Relaxed surfaces of C2B5N5 (Pmma)

Miller indices refer to the conventional cell with roughly a = 6.9 Å, b = 22.5 Å, c = 4.3 Å. A slab's termination, or an adsorbate's site, needn't be the most stable one. Unless it was free, the lattice is the bulk crystal's, which may come from another functional.

A (100) slab (60 B, 24 C and 60 N atoms), relaxed in r2SCAN:
144
Lattice="4.3185 0 0 0 22.4698 0 0 0 23.5874" pbc="T T F"
C 0.087 0 6.611
C 2.946 0 6.612
C 0.791 1.212 6.612
C 2.203 1.214 6.613
N 2.865 2.454 6.612
B 4.315 2.494 6.613
N 0.698 3.746 6.608
B 2.133 3.717 6.608
N 2.859 4.97 6.6
B 4.298 4.99 6.601
N 0.7 6.236 6.592
B 2.14 6.226 6.593
N 2.859 7.479 6.584
B 4.299 7.485 6.586
N 0.7 8.734 6.579
B 2.14 8.731 6.58
N 2.859 9.983 6.576
B 4.3 9.985 6.577
N 0.7 11.235 6.575
B 2.14 11.235 6.576
N 2.859 12.487 6.576
B 4.3 12.485 6.577
N 0.7 13.735 6.579
B 2.14 13.738 6.58
N 2.859 14.991 6.584
B 4.299 14.985 6.586
N 0.7 16.233 6.592
B 2.14 16.244 6.593
N 2.859 17.5 6.6
B 4.298 17.479 6.601
N 0.698 18.724 6.608
B 2.133 18.753 6.608
N 2.865 20.015 6.612
B 4.315 19.976 6.613
C 0.791 21.257 6.612
C 2.203 21.255 6.613
C 1.341 0 10.064
C 4.202 0 10.064
C 2.085 1.214 10.064
C 3.497 1.212 10.064
N 1.423 2.454 10.064
B 4.292 2.493 10.064
B 2.155 3.717 10.063
N 3.591 3.746 10.063
N 1.429 4.97 10.062
B 4.308 4.99 10.061
B 2.148 6.226 10.059
N 3.588 6.236 10.059
N 1.429 7.479 10.057
B 4.307 7.485 10.057
B 2.147 8.731 10.055
N 3.588 8.735 10.055
N 1.428 9.983 10.053
B 4.306 9.985 10.053
B 2.147 11.235 10.053
N 3.588 11.235 10.053
N 1.428 12.486 10.053
B 4.306 12.485 10.053
B 2.147 13.738 10.055
N 3.588 13.735 10.055
N 1.429 14.991 10.057
B 4.307 14.985 10.057
B 2.148 16.244 10.059
N 3.588 16.233 10.059
N 1.429 17.5 10.062
B 4.308 17.48 10.061
N 3.591 18.724 10.063
B 2.155 18.753 10.063
N 1.423 20.016 10.064
B 4.292 19.977 10.064
C 2.085 21.256 10.064
C 3.497 21.258 10.064
C 0.117 0 13.523
C 2.978 0 13.524
C 0.822 1.212 13.524
C 2.234 1.214 13.524
B 0.027 2.493 13.523
N 2.895 2.454 13.524
N 0.728 3.746 13.524
B 2.163 3.717 13.524
B 0.01 4.99 13.526
N 2.889 4.97 13.526
N 0.73 6.236 13.528
B 2.171 6.226 13.528
B 0.012 7.485 13.531
N 2.89 7.479 13.531
N 0.731 8.735 13.533
B 2.171 8.731 13.533
B 0.012 9.985 13.534
N 2.89 9.983 13.534
N 0.731 11.235 13.534
B 2.172 11.235 13.534
B 0.012 12.485 13.534
N 2.89 12.486 13.534
N 0.731 13.735 13.533
B 2.171 13.738 13.533
B 0.012 14.985 13.531
N 2.89 14.991 13.531
N 0.73 16.233 13.528
B 2.171 16.244 13.528
B 0.01 17.48 13.526
N 2.889 17.5 13.526
N 0.728 18.724 13.524
B 2.163 18.753 13.524
B 0.027 19.977 13.523
N 2.895 20.016 13.524
C 0.822 21.258 13.524
C 2.234 21.256 13.524
C 1.372 0 16.975
C 4.232 0 16.976
C 2.115 1.214 16.975
C 3.528 1.212 16.976
B 0.004 2.494 16.974
N 1.453 2.454 16.975
B 2.186 3.717 16.98
N 3.621 3.746 16.979
B 0.02 4.99 16.987
N 1.46 4.97 16.988
B 2.178 6.226 16.995
N 3.619 6.236 16.996
B 0.019 7.485 17.002
N 1.46 7.479 17.003
B 2.178 8.731 17.007
N 3.619 8.734 17.008
B 0.019 9.985 17.01
N 1.459 9.983 17.011
B 2.178 11.235 17.011
N 3.619 11.235 17.013
B 0.019 12.485 17.01
N 1.459 12.487 17.011
B 2.178 13.738 17.007
N 3.619 13.735 17.008
B 0.019 14.985 17.002
N 1.46 14.991 17.003
B 2.178 16.244 16.995
N 3.619 16.233 16.996
B 0.02 17.479 16.987
N 1.46 17.5 16.988
N 3.621 18.724 16.979
B 2.186 18.753 16.98
B 0.004 19.976 16.974
N 1.453 20.015 16.975
C 2.115 21.255 16.975
C 3.528 21.257 16.976
